Relaxed point defects in Mg2HgSe3 (Cc)

Each is one defect in a periodic cell, named by the atoms that it adds and removes. Nearby atoms may have rearranged, and its site needn't be the most stable one. Unless it was free, the lattice is the bulk crystal's, which may come from another functional.

One Se vacancy (Hg8Mg16Se23, charge +2), relaxed in r2SCAN+rVV10:
47
Lattice="6.145 -6.3545 -6.9282 6.145 6.3545 -6.9282 8.5291 -6.3545 6.9423" pbc="T T T"
Mg 11.021 -1.001 -10.433
Mg 14.823 -3.186 -10.346
Se 9.82 -3.098 -9.551
Se 13.427 -1.198 -9.538
Se 9.907 1.067 -9.448
Mg 10.15 -2.696 -7.123
Mg 13.557 -5.315 -6.966
Mg 9.754 1.036 -6.892
Hg 13.482 -1.105 -6.801
Se 12.213 1.148 -6.162
Se 15.954 -5.211 -6.113
Se 12.259 -3.344 -5.984
Se 8.625 -1.083 -6.014
Se 8.532 3.092 -5.978
Hg 15.935 -5.24 -3.452
Mg 4.923 -3.233 -3.486
Mg 8.658 -1.046 -3.464
Hg 5.038 1.111 -3.463
Hg 12.256 1.098 -3.517
Mg 12.224 -7.403 -3.438
Mg 12.263 -3.175 -3.426
Hg 8.495 -5.298 -2.796
Se 14.671 -7.462 -2.712
Se 3.687 -1.097 -2.74
Se 14.66 -3.083 -2.567
Se 11.051 -1.104 -2.626
Se 7.507 1.057 -2.571
Se 11.044 -9.442 -2.523
Se 11.09 -5.285 -2.547
Se 7.303 -3.019 -2.532
Mg 14.047 -11.702 -0.258
Hg 3.977 -1.601 -0.236
Hg 14.641 -7.414 -0.089
Mg 11.024 -9.465 0.035
Mg 11.071 -5.313 0.022
Mg 14.701 -3.169 -0.037
Mg 7.386 -3.129 0.05
Hg 10.936 -1.13 0.058
Se 13.478 -5.226 0.825
Se 13.443 -9.596 0.912
Se 9.863 -7.383 0.912
Se 9.762 -3.321 0.913
Se 13.521 -1.111 0.908
Se 6.218 -1.019 0.932
Mg 9.753 -7.425 3.456
Mg 9.797 -3.165 3.46
Se 8.666 -5.286 4.321

One Se vacancy (Hg8Mg16Se23, charge -2), relaxed in r2SCAN+rVV10:
47
Lattice="6.145 -6.3545 -6.9282 6.145 6.3545 -6.9282 8.5291 -6.3545 6.9423" pbc="T T T"
Mg 14.727 -3.148 -10.401
Mg 11.15 -1.155 -10.309
Se 13.633 -0.911 -9.831
Se 9.948 0.978 -9.479
Se 9.824 -3.177 -9.335
Hg 13.61 -1.047 -7.229
Mg 6.317 -5.562 -6.912
Mg 13.44 -5.365 -6.862
Mg 9.872 1.062 -6.908
Mg 6.241 3.107 -6.869
Hg 6.112 -1.11 -6.85
Mg 9.91 -3.102 -6.744
Se 15.918 -5.236 -6.074
Se 12.317 1.089 -6.122
Se 12.366 -3.171 -6.033
Se 8.669 -0.996 -5.977
Se 8.604 3.02 -6.004
Hg 8.975 -4.52 -4.636
Mg 12.223 -7.349 -3.515
Hg 12.226 1.08 -3.456
Hg 15.93 -5.304 -3.363
Mg 5.029 -3.253 -3.424
Mg 12.3 -3.248 -3.442
Mg 8.535 -1.079 -3.396
Hg 4.913 0.891 -3.321
Se 14.66 -7.535 -2.618
Se 11.081 -5.287 -2.569
Se 3.671 -1.277 -2.605
Se 11.014 -1.16 -2.633
Se 11.018 -9.437 -2.53
Se 7.369 -3.13 -2.489
Se 14.694 -3.084 -2.51
Se 7.469 1.088 -2.502
Mg 11.148 -9.578 0.027
Mg 10.991 -5.311 -0.047
Mg 7.233 -3.025 0.048
Hg 10.96 -1.138 0.055
Hg 2.577 -0.498 0.158
Se 13.587 -9.812 0.916
Se 9.931 -7.471 0.878
Se 13.397 -5.252 0.892
Se 5.936 -0.984 0.881
Se 9.691 -3.306 0.962
Se 13.484 -1.186 0.974
Mg 9.847 -7.435 3.438
Mg 9.832 -3.234 3.527
Se 8.648 -5.348 4.386

One Se vacancy (Hg8Mg16Se23, charge -1, atomic moments summing to 0.6 μB), relaxed in r2SCAN+rVV10:
47
Lattice="6.145 -6.3545 -6.9282 6.145 6.3545 -6.9282 8.5291 -6.3545 6.9423" pbc="T T T"
Mg 14.734 -3.126 -10.401
Mg 11.126 -1.119 -10.281
Se 13.62 -0.904 -9.779
Se 9.937 1.016 -9.452
Se 9.808 -3.155 -9.316
Hg 13.553 -1.039 -7.148
Mg 13.453 -5.356 -6.905
Hg 6.104 -1.134 -6.87
Mg 9.843 1.072 -6.882
Mg 6.211 3.117 -6.881
Mg 6.385 -5.524 -6.827
Mg 9.84 -3.204 -6.711
Se 15.914 -5.234 -6.083
Se 12.297 1.112 -6.093
Se 12.295 -3.225 -6.036
Se 8.665 -1.05 -5.987
Se 8.592 3.108 -6.022
Hg 8.737 -4.917 -4.493
Mg 12.232 -7.358 -3.547
Mg 12.299 -3.235 -3.451
Hg 15.929 -5.298 -3.373
Mg 4.993 -3.217 -3.405
Mg 8.555 -1.042 -3.416
Hg 4.89 0.983 -3.395
Hg 12.27 1.093 -3.404
Se 11.015 -5.286 -2.662
Se 14.653 -7.527 -2.635
Se 7.396 -3.145 -2.581
Se 3.658 -1.19 -2.569
Se 11.026 -1.146 -2.637
Se 11.022 -9.421 -2.543
Se 14.683 -3.082 -2.518
Se 7.449 1.107 -2.544
Mg 10.951 -5.325 -0.101
Mg 11.136 -9.573 0.017
Mg 7.293 -3.083 -0.006
Hg 11.003 -1.107 0.047
Hg 3.035 -0.507 0.192
Se 13.372 -5.263 0.833
Se 5.978 -1.02 0.828
Se 13.563 -9.798 0.943
Se 9.904 -7.47 0.879
Se 9.725 -3.295 0.939
Se 13.54 -1.149 0.997
Mg 9.821 -7.424 3.444
Mg 9.83 -3.23 3.516
Se 8.693 -5.339 4.467

One Mg vacancy (Hg8Mg15Se24, charge -2), relaxed in r2SCAN+rVV10:
47
Lattice="6.145 -6.3545 -6.9282 6.145 6.3545 -6.9282 8.5291 -6.3545 6.9423" pbc="T T T"
Mg 11.048 -0.936 -10.373
Se 13.508 -1.117 -9.606
Se 9.823 -3.04 -9.505
Se 10.037 1.22 -9.519
Mg 13.493 -5.336 -6.953
Mg 9.808 1.039 -7.011
Mg 6.137 -5.241 -6.918
Mg 9.818 -3.143 -6.931
Hg 13.49 -1.076 -6.927
Mg 6.183 3.194 -6.93
Se 8.584 -5.22 -6.095
Se 15.894 -5.201 -6.07
Se 12.251 1.149 -6.122
Se 12.232 -3.283 -6.03
Se 8.657 -1.043 -6.041
Se 8.58 3.085 -6.032
Mg 12.254 -7.396 -3.506
Mg 12.294 -3.208 -3.456
Mg 8.541 -1.078 -3.464
Mg 8.591 3.14 -3.475
Hg 4.727 0.958 -3.374
Hg 12.269 1.079 -3.444
Hg 16.108 -5.314 -3.306
Hg 8.49 -5.086 -3.349
Se 3.789 -1.368 -2.759
Se 11.002 -1.141 -2.651
Se 10.998 -9.431 -2.557
Se 14.666 -7.479 -2.646
Se 11.103 -5.303 -2.57
Se 14.681 -3.086 -2.557
Se 7.193 -3.014 -2.584
Se 7.395 1.065 -2.58
Hg 3.589 -1.039 -0.197
Mg 7.376 -3.128 -0.078
Mg 11.111 -9.532 0.025
Mg 11.059 -5.319 -0.006
Hg 14.555 -7.605 0.083
Hg 10.998 -1.051 0.058
Se 13.463 -5.227 0.831
Se 9.883 -7.419 0.906
Se 9.762 -3.291 0.905
Se 6.158 -1.062 0.876
Se 13.546 -1.051 0.915
Se 13.399 -9.687 1.053
Mg 9.887 -7.428 3.495
Mg 9.801 -3.182 3.477
Se 8.674 -5.314 4.374

One Mg vacancy (Hg8Mg15Se24, charge -1, atomic moments summing to 0.7 μB), relaxed in r2SCAN+rVV10:
47
Lattice="6.145 -6.3545 -6.9282 6.145 6.3545 -6.9282 8.5291 -6.3545 6.9423" pbc="T T T"
Mg 11.051 -0.943 -10.377
Se 13.514 -1.109 -9.604
Se 10.048 1.244 -9.562
Se 9.815 -3.042 -9.519
Mg 13.487 -5.327 -6.951
Mg 9.807 1.061 -7.036
Mg 6.158 -5.279 -6.893
Mg 9.828 -3.14 -6.945
Hg 13.495 -1.084 -6.926
Mg 6.185 3.191 -6.923
Se 8.606 -5.227 -6.106
Se 15.892 -5.223 -6.051
Se 8.662 -1.031 -6.07
Se 12.24 1.134 -6.13
Se 12.233 -3.279 -6.03
Se 8.589 3.096 -6.038
Mg 12.216 -7.405 -3.493
Mg 12.299 -3.201 -3.461
Mg 8.536 -1.049 -3.491
Hg 12.27 1.059 -3.451
Mg 8.605 3.15 -3.469
Hg 8.514 -5.107 -3.357
Hg 4.731 0.961 -3.357
Hg 16.101 -5.324 -3.295
Se 3.824 -1.385 -2.775
Se 10.99 -1.147 -2.653
Se 14.646 -7.481 -2.64
Se 11.102 -5.293 -2.563
Se 7.205 -3.023 -2.617
Se 7.397 1.076 -2.582
Se 11.011 -9.456 -2.526
Se 14.687 -3.099 -2.548
Hg 3.605 -1.047 -0.189
Mg 7.344 -3.145 -0.078
Mg 11.032 -5.31 0.006
Hg 11.002 -1.056 0.047
Mg 11.066 -9.528 0.064
Hg 14.583 -7.547 0.079
Se 13.447 -5.226 0.84
Se 9.877 -7.41 0.934
Se 9.734 -3.277 0.896
Se 6.161 -1.065 0.877
Se 13.539 -1.061 0.916
Se 13.422 -9.656 1.032
Mg 9.888 -7.433 3.524
Mg 9.792 -3.191 3.472
Se 8.665 -5.313 4.395

One Hg vacancy (Hg7Mg16Se24, charge -2), relaxed in r2SCAN+rVV10:
47
Lattice="6.145 -6.3545 -6.9282 6.145 6.3545 -6.9282 8.5291 -6.3545 6.9423" pbc="T T T"
Mg 11.041 -1.029 -10.393
Se 13.484 -1.137 -9.573
Se 9.816 -3.089 -9.492
Se 9.909 1.084 -9.502
Mg 13.509 -5.329 -6.961
Mg 9.812 -3.07 -6.9
Hg 13.484 -1.085 -6.868
Mg 9.792 0.953 -6.927
Se 8.576 -5.208 -6.123
Se 15.917 -5.187 -6.084
Se 8.571 -1.06 -6.088
Se 12.243 1.155 -6.105
Se 12.237 -3.303 -6.019
Se 8.561 3.053 -6.025
Hg 4.866 1.139 -3.709
Mg 4.922 -3.196 -3.582
Mg 8.587 -1.027 -3.59
Mg 8.602 3.131 -3.459
Mg 15.904 -9.472 -3.41
Mg 12.355 -7.405 -3.433
Hg 15.812 -5.466 -3.363
Hg 8.567 -5.235 -3.44
Mg 12.297 -3.202 -3.445
Hg 12.252 1.091 -3.394
Se 3.704 -1.109 -2.66
Se 11.108 -5.301 -2.555
Se 14.689 -3.091 -2.553
Se 7.319 -3.047 -2.559
Se 10.995 -1.146 -2.631
Se 7.41 1.046 -2.58
Se 10.988 -9.415 -2.539
Se 14.646 -7.545 -2.399
Mg 11.132 -5.309 0.036
Mg 14.647 -3.254 0.032
Mg 7.386 -3.144 -0.002
Hg 3.62 -1.098 0.01
Mg 14.624 -11.568 0.053
Mg 11.152 -9.504 0.058
Hg 11.014 -1.061 0.079
Se 13.561 -5.435 0.674
Se 13.515 -9.479 0.857
Se 9.878 -7.405 0.916
Se 9.779 -3.295 0.931
Se 6.196 -1.06 0.917
Se 13.572 -1.069 0.911
Mg 9.804 -7.407 3.486
Se 8.648 -5.298 4.393

One interstitial Se atom (Hg8Mg16Se25, charge -2), relaxed in r2SCAN+rVV10:
49
Lattice="6.145 -6.3545 -6.9282 6.145 6.3545 -6.9282 8.5291 -6.3545 6.9423" pbc="T T T"
Mg 11.246 -1.042 -10.287
Se 13.721 -1.476 -9.784
Se 9.841 1.067 -9.704
Se 9.843 -3.05 -9.483
Mg 9.915 1.073 -7.143
Hg 13.456 -1.28 -7.032
Mg 13.347 -5.344 -6.933
Mg 9.722 -3.148 -6.929
Mg 6.147 -5.324 -6.728
Mg 17.094 -3.152 -6.67
Se 8.531 -1.014 -6.263
Se 8.39 3.051 -6.284
Se 15.773 -5.271 -6.127
Se 12.113 -3.292 -5.964
Se 8.544 -5.163 -5.936
Se 10.658 1.088 -4.724
Mg 9.006 -0.658 -3.689
Mg 9.03 2.842 -3.707
Hg 15.848 -5.239 -3.465
Mg 12.163 -7.363 -3.423
Mg 12.145 -3.208 -3.373
Hg 4.93 1.065 -3.436
Mg 15.959 -9.477 -3.348
Mg 5.104 -3.179 -3.335
Hg 8.239 -5.249 -3.056
Hg 12.553 1.153 -3.069
Se 7.555 -2.664 -2.77
Se 14.597 -7.454 -2.672
Se 14.561 -3.087 -2.564
Se 3.685 -1.157 -2.616
Se 10.978 -5.293 -2.514
Se 7.42 1.101 -2.544
Se 11.141 -1.197 -2.268
Se 11.111 -9.279 -2.203
Se 6.371 -5.253 -0.63
Mg 7.383 -3.008 -0.187
Hg 14.536 -7.524 0.018
Mg 10.899 -5.376 0.021
Mg 14.514 -3.161 -0.013
Hg 3.432 -1.033 0.088
Hg 10.896 -1.255 0.319
Se 13.31 -5.254 0.825
Se 6.063 -1.101 0.924
Se 13.488 -1.073 1.026
Se 13.368 -9.661 1.052
Se 9.739 -7.413 1.063
Se 9.586 -3.422 1.069
Mg 9.776 -7.443 3.589
Se 8.842 -5.273 4.603

One interstitial Se atom (Hg8Mg16Se25, charge -1, atomic moments summing to 0.6 μB), relaxed in r2SCAN+rVV10:
49
Lattice="6.145 -6.3545 -6.9282 6.145 6.3545 -6.9282 8.5291 -6.3545 6.9423" pbc="T T T"
Mg 11.189 -1.057 -10.317
Se 13.682 -1.4 -9.764
Se 9.853 1.067 -9.682
Se 9.854 -3.082 -9.494
Hg 13.523 -1.319 -7.063
Mg 9.689 1.05 -7.135
Mg 13.38 -5.337 -6.982
Mg 9.753 -3.165 -6.947
Mg 6.172 -5.325 -6.734
Mg 17.091 -3.133 -6.674
Se 8.385 3.111 -6.265
Se 8.495 -1.079 -6.248
Se 15.784 -5.249 -6.133
Se 12.14 -3.299 -5.995
Se 8.569 -5.174 -5.944
Se 10.827 1.044 -4.776
Mg 9.045 2.859 -3.767
Mg 8.987 -0.752 -3.724
Hg 15.849 -5.229 -3.474
Hg 4.986 1.078 -3.474
Mg 12.208 -7.342 -3.448
Mg 5.05 -3.163 -3.362
Mg 12.189 -3.187 -3.41
Mg 15.962 -9.5 -3.348
Hg 8.307 -5.262 -3.142
Se 14.626 -7.457 -2.672
Se 7.513 -2.785 -2.712
Hg 12.433 1.16 -2.731
Se 14.586 -3.067 -2.571
Se 3.697 -1.117 -2.644
Se 7.497 1.086 -2.607
Se 11.015 -5.276 -2.536
Se 11.093 -1.211 -2.269
Se 11.068 -9.251 -2.231
Se 6.21 -5.279 -0.278
Mg 7.37 -3.037 -0.14
Hg 14.477 -7.523 0.006
Mg 10.925 -5.351 0
Mg 14.51 -3.128 -0.023
Hg 3.511 -1.01 0.042
Hg 10.863 -1.237 0.356
Se 13.332 -5.233 0.803
Se 6.096 -1.081 0.907
Se 13.358 -9.675 1.033
Se 9.761 -7.382 1.042
Se 13.462 -1.055 1.005
Se 9.595 -3.426 1.062
Mg 9.777 -7.413 3.574
Se 8.823 -5.274 4.606

One interstitial Mg atom (Hg8Mg17Se24, charge +2), relaxed in r2SCAN+rVV10:
49
Lattice="6.145 -6.3545 -6.9282 6.145 6.3545 -6.9282 8.5291 -6.3545 6.9423" pbc="T T T"
Mg 13.647 -1.004 -12.135
Mg 10.97 -1.039 -10.366
Se 13.483 -1.162 -9.602
Se 9.788 -3.098 -9.491
Se 9.896 1.085 -9.491
Mg 9.837 -3.128 -6.951
Mg 9.803 1.048 -6.959
Mg 13.555 -5.318 -6.94
Hg 6.161 -1.104 -6.94
Hg 13.435 -1.08 -6.599
Se 8.57 -5.266 -6.124
Se 15.954 -5.2 -6.079
Se 12.215 -3.331 -6.063
Se 8.681 -1.048 -6.057
Se 12.217 1.177 -6.15
Se 8.552 3.166 -6.017
Mg 12.248 -7.428 -3.464
Mg 4.931 -3.22 -3.509
Mg 12.291 -3.229 -3.501
Mg 8.622 -1.052 -3.519
Hg 4.915 1.129 -3.493
Hg 12.255 1.132 -3.458
Hg 15.89 -5.311 -3.388
Mg 8.623 3.014 -3.374
Hg 8.627 -5.141 -3.242
Se 3.664 -1.129 -2.773
Se 14.663 -7.517 -2.661
Se 11.055 -1.136 -2.727
Se 10.994 -9.439 -2.56
Se 11.14 -5.312 -2.578
Se 14.668 -3.08 -2.616
Se 7.3 -3.022 -2.566
Se 7.41 0.973 -2.554
Hg 3.965 -1.028 -0.224
Mg 14.633 -11.564 -0.148
Mg 14.642 -3.242 -0.098
Hg 10.724 -1.071 -0.133
Mg 11.057 -9.515 -0.016
Mg 11.036 -5.338 -0.029
Mg 7.421 -3.173 -0.016
Se 13.441 -5.259 0.798
Se 13.43 -9.618 0.892
Se 9.862 -7.426 0.858
Se 9.805 -3.305 0.88
Se 6.283 -1.073 0.921
Se 13.614 -1.04 0.888
Mg 9.757 -7.406 3.41
Mg 9.808 -3.184 3.433
Se 8.64 -5.29 4.274

One interstitial Hg atom (Hg9Mg16Se24, charge +2), loosely relaxed in r2SCAN+rVV10:
49
Lattice="6.145 -6.3545 -6.9282 6.145 6.3545 -6.9282 8.5291 -6.3545 6.9423" pbc="T T T"
Mg 11.008 -1.017 -10.424
Mg 14.63 -3.315 -10.218
Se 13.418 -1.161 -9.559
Se 9.746 -3.03 -9.479
Se 9.869 1.075 -9.515
Mg 9.921 -3.133 -6.954
Hg 6.227 -1.154 -6.997
Mg 9.904 0.977 -6.994
Mg 13.628 -5.262 -6.863
Hg 13.422 -1.102 -6.85
Se 16.017 -5.242 -6.096
Se 12.257 1.158 -6.093
Se 12.244 -3.327 -5.996
Se 8.689 -1.071 -6.022
Se 8.38 -4.96 -5.93
Se 8.386 2.811 -5.893
Mg 4.884 -3.255 -3.583
Hg 4.874 1.317 -3.639
Mg 15.89 -9.527 -3.454
Mg 8.551 -1.033 -3.468
Hg 15.863 -5.274 -3.445
Mg 12.223 -3.198 -3.446
Hg 12.2 1.09 -3.409
Mg 12.102 -7.39 -3.304
Hg 8.431 -5.19 -3.106
Se 3.596 -1.091 -2.954
Se 14.585 -7.476 -2.698
Se 10.964 -1.132 -2.667
Se 10.89 -9.463 -2.551
Se 10.999 -5.254 -2.528
Se 14.607 -3.112 -2.547
Se 7.188 -2.968 -2.472
Se 7.282 0.963 -2.476
Hg 4.8 -1.061 -0.821
Mg 14.537 -11.603 -0.041
Mg 10.979 -9.478 0
Mg 10.948 -5.361 0.023
Mg 14.548 -3.253 -0.027
Hg 11.05 -1.11 -0.016
Mg 7.489 -3.215 0.065
Se 13.389 -5.342 0.725
Se 13.363 -9.579 0.845
Se 9.797 -7.431 0.941
Se 9.845 -3.277 0.938
Hg 2.411 -1.065 0.941
Se 13.59 -1.076 0.898
Se 6.407 -1.061 1.057
Mg 9.574 -7.397 3.474
Se 8.581 -5.257 4.371

Se in place of one Mg atom (Hg8Mg15Se25, charge +2), loosely relaxed in r2SCAN+rVV10:
48
Lattice="6.145 -6.3545 -6.9282 6.145 6.3545 -6.9282 8.5291 -6.3545 6.9423" pbc="T T T"
Mg 11.063 -0.996 -10.348
Se 9.82 -3.069 -9.527
Se 13.462 -1.185 -9.548
Se 9.891 1.078 -9.485
Mg 13.473 -5.299 -6.951
Mg 9.789 -3.153 -6.989
Hg 6.266 -0.852 -7.006
Mg 6.197 3.186 -6.966
Se 6.207 -5.295 -6.925
Mg 9.865 1.026 -6.933
Hg 13.459 -1.179 -6.844
Se 8.53 -5.318 -6.064
Se 15.882 -5.186 -6.069
Se 12.293 1.113 -6.128
Se 12.145 -3.332 -6.025
Se 8.698 -1.07 -6.032
Se 8.552 3.033 -6.016
Mg 15.976 -9.501 -3.459
Mg 12.223 -7.378 -3.491
Mg 12.265 -3.216 -3.478
Mg 8.597 -1.036 -3.487
Hg 12.055 1.103 -3.495
Mg 8.629 3.159 -3.462
Hg 15.884 -5.246 -3.384
Mg 4.954 -3.217 -3.402
Hg 4.989 1.118 -3.425
Hg 8.5 -5.281 -3.14
Se 14.647 -7.484 -2.679
Se 11.011 -1.156 -2.653
Se 3.687 -1.106 -2.728
Se 11.08 -5.291 -2.573
Se 14.639 -3.056 -2.555
Se 7.48 1.062 -2.564
Se 11.003 -9.4 -2.547
Se 7.328 -3.029 -2.527
Hg 3.733 -1.304 -0.11
Mg 11.033 -9.548 -0.014
Mg 10.995 -5.352 -0.023
Mg 7.371 -3.136 0.04
Hg 10.751 -1.061 -0.029
Se 13.4 -5.176 0.834
Se 13.497 -9.544 0.918
Se 9.873 -7.458 0.9
Se 9.771 -3.312 0.926
Se 6.169 -1.038 0.891
Se 13.474 -1.023 0.891
Mg 9.79 -7.44 3.441
Se 8.582 -5.286 4.282

Se in place of one Mg atom (Hg8Mg15Se25, charge -2), relaxed in r2SCAN+rVV10:
48
Lattice="6.145 -6.3545 -6.9282 6.145 6.3545 -6.9282 8.5291 -6.3545 6.9423" pbc="T T T"
Mg 11.028 -0.986 -10.358
Se 13.471 -1.128 -9.55
Se 9.765 -3.044 -9.429
Se 9.954 1.11 -9.426
Mg 13.389 -5.397 -6.897
Mg 9.78 -3.149 -6.872
Hg 13.477 -1.132 -6.872
Hg 6.471 -0.537 -6.869
Mg 9.926 1.161 -6.901
Mg 6.183 3.21 -6.935
Mg 6.034 -5.202 -6.754
Se 15.823 -5.272 -6.174
Se 8.493 -5.146 -5.955
Se 12.19 -3.315 -5.977
Se 8.549 3.109 -5.993
Se 8.855 -0.953 -5.905
Se 4.53 -3.81 -5.06
Hg 16.096 -5.262 -3.506
Mg 12.224 -7.488 -3.416
Mg 12.267 -3.252 -3.406
Mg 8.522 3.118 -3.443
Mg 15.875 -9.586 -3.349
Mg 8.56 -1.068 -3.326
Hg 12.321 1.071 -3.338
Hg 8.491 -5.093 -3.187
Hg 4.669 0.947 -3.185
Se 14.699 -7.4 -2.755
Se 14.667 -3.138 -2.551
Se 3.764 -1.392 -2.63
Se 11.021 -1.174 -2.588
Se 10.899 -9.516 -2.528
Se 11.102 -5.357 -2.506
Se 7.198 -2.998 -2.486
Se 7.333 1.049 -2.524
Se 13.693 -9.138 -0.251
Hg 3.472 -0.921 -0.104
Mg 11.019 -5.377 0.041
Mg 7.385 -3.102 0.017
Mg 11.143 -9.607 0.123
Hg 11 -1.144 0.121
Se 9.885 -7.492 0.937
Se 6.193 -5.214 0.889
Se 13.541 -1.098 0.939
Se 13.378 -5.08 0.98
Se 9.755 -3.348 0.994
Se 6.064 -1.098 0.956
Mg 9.885 -7.494 3.511
Se 8.704 -5.43 4.45

Se in place of one Mg atom (Hg8Mg15Se25, charge +1, atomic moments summing to 0.6 μB), relaxed in r2SCAN+rVV10:
48
Lattice="6.145 -6.3545 -6.9282 6.145 6.3545 -6.9282 8.5291 -6.3545 6.9423" pbc="T T T"
Mg 11.042 -0.984 -10.348
Se 13.454 -1.159 -9.553
Se 9.811 -3.054 -9.498
Se 9.896 1.107 -9.479
Se 6.492 -5.711 -7.14
Mg 13.472 -5.291 -6.956
Mg 9.802 -3.093 -6.957
Mg 9.807 1.05 -6.934
Mg 6.16 3.191 -6.941
Hg 13.455 -1.142 -6.847
Se 15.864 -5.153 -6.065
Se 12.243 1.125 -6.129
Se 8.694 -5.286 -6.044
Se 12.167 -3.309 -6.014
Se 8.641 -1.037 -6.038
Se 8.541 3.079 -6.022
Mg 15.973 -9.433 -3.468
Mg 12.259 -7.369 -3.479
Mg 4.936 -3.191 -3.485
Mg 12.268 -3.191 -3.463
Mg 8.589 -1.021 -3.496
Hg 4.928 1.118 -3.459
Hg 12.049 1.119 -3.475
Mg 8.604 3.167 -3.468
Hg 15.884 -5.222 -3.367
Hg 8.51 -5.262 -3.191
Se 3.679 -1.109 -2.686
Se 10.983 -9.375 -2.554
Se 14.659 -7.444 -2.619
Se 11.093 -5.28 -2.569
Se 10.995 -1.141 -2.633
Se 7.447 1.073 -2.571
Se 7.311 -3.023 -2.549
Se 14.643 -3.012 -2.545
Mg 11.056 -9.522 -0.005
Mg 11.019 -5.325 -0.011
Mg 7.373 -3.162 0.013
Hg 3.773 -1.225 -0.038
Hg 10.792 -1.029 0.026
Hg 14.611 -7.491 0.076
Se 13.429 -5.223 0.812
Se 13.439 -9.693 0.904
Se 9.866 -7.43 0.875
Se 9.76 -3.302 0.919
Se 6.24 -1.056 0.905
Se 13.401 -1.113 0.943
Mg 9.8 -7.405 3.416
Se 8.6 -5.244 4.192

Se in place of one Mg atom (Hg8Mg15Se25, charge -1, atomic moments summing to 0.6 μB), loosely relaxed in r2SCAN+rVV10:
48
Lattice="6.145 -6.3545 -6.9282 6.145 6.3545 -6.9282 8.5291 -6.3545 6.9423" pbc="T T T"
Mg 14.662 -3.196 -10.353
Mg 11.029 -0.983 -10.346
Se 13.47 -1.077 -9.572
Se 9.818 -3.091 -9.477
Se 9.784 1.011 -9.384
Mg 6.274 -5.357 -6.992
Hg 6.449 -0.68 -6.958
Mg 13.435 -5.345 -6.913
Mg 9.838 -3.153 -6.918
Hg 13.442 -1.072 -6.905
Mg 9.886 1.142 -6.864
Mg 6.156 3.257 -6.898
Mg 17.206 -3.214 -6.765
Se 15.85 -5.269 -6.101
Se 8.605 -5.187 -6.006
Se 12.229 -3.28 -5.996
Se 8.533 3.111 -5.976
Se 8.817 -1.008 -5.928
Se 4.328 -3.542 -4.599
Mg 12.17 -7.474 -3.412
Hg 15.864 -5.329 -3.415
Mg 12.269 -3.214 -3.433
Hg 12.263 1.139 -3.363
Mg 8.571 -1.068 -3.346
Hg 4.771 0.914 -3.283
Hg 8.503 -5.055 -3.236
Se 14.623 -7.547 -2.664
Se 3.728 -1.366 -2.611
Se 11.031 -1.132 -2.622
Se 10.882 -9.478 -2.485
Se 11.106 -5.317 -2.544
Se 14.648 -3.097 -2.521
Se 7.197 -2.984 -2.506
Se 7.372 1.057 -2.533
Mg 11.039 -5.354 -0.002
Mg 7.424 -3.117 -0.014
Hg 3.646 -1.027 0.016
Se 13.629 -9.438 0.083
Hg 10.994 -1.109 0.053
Se 9.86 -7.433 0.899
Se 6.162 -5.173 0.875
Se 13.425 -5.152 0.91
Se 9.8 -3.318 0.942
Se 13.533 -0.986 0.948
Se 6.181 -1.084 0.969
Mg 9.873 -7.502 3.453
Mg 9.812 -3.239 3.503
Se 8.7 -5.398 4.318

Mg in place of one Se atom (Hg8Mg17Se23, charge +2), relaxed in r2SCAN+rVV10:
48
Lattice="6.145 -6.3545 -6.9282 6.145 6.3545 -6.9282 8.5291 -6.3545 6.9423" pbc="T T T"
Mg 11.056 -1.045 -10.409
Se 9.843 -3.205 -9.466
Se 13.458 -1.195 -9.549
Se 9.926 1.018 -9.442
Mg 10.159 -2.466 -7.05
Mg 6.155 -5.521 -6.877
Mg 13.417 -5.429 -6.871
Mg 9.804 1.258 -6.887
Mg 6.259 3.144 -6.883
Hg 13.546 -1.178 -6.825
Hg 9.012 -6.625 -6.218
Se 12.287 1.102 -6.168
Se 15.866 -5.207 -6.094
Se 12.222 -3.329 -5.977
Se 8.605 -0.863 -5.997
Se 8.605 3.282 -5.966
Hg 5.277 0.674 -3.728
Mg 12.25 -7.409 -3.594
Hg 11.925 1.098 -3.584
Mg 8.654 3.129 -3.451
Hg 15.943 -5.248 -3.425
Mg 4.96 -3.271 -3.448
Mg 12.317 -3.206 -3.42
Mg 8.698 -1.059 -3.449
Hg 8.556 -5.302 -2.963
Se 14.657 -7.471 -2.706
Se 11.125 -5.316 -2.568
Se 7.346 -3.046 -2.561
Se 3.694 -1.186 -2.616
Se 11.091 -1.153 -2.575
Se 11.052 -9.408 -2.519
Se 14.688 -3.102 -2.505
Se 7.531 1.027 -2.497
Mg 2.768 0.951 -1.688
Hg 14.617 -7.548 -0.072
Mg 11.138 -9.602 0.024
Mg 10.963 -5.304 -0.001
Mg 7.225 -3.019 0.046
Hg 10.915 -1.075 0.125
Se 13.422 -5.272 0.706
Se 9.928 -7.479 0.845
Se 5.85 -1.014 0.826
Se 13.556 -9.766 0.938
Se 9.662 -3.288 0.881
Se 13.478 -1.185 0.946
Mg 9.81 -7.542 3.363
Mg 9.771 -3.135 3.415
Se 8.845 -5.346 4.441
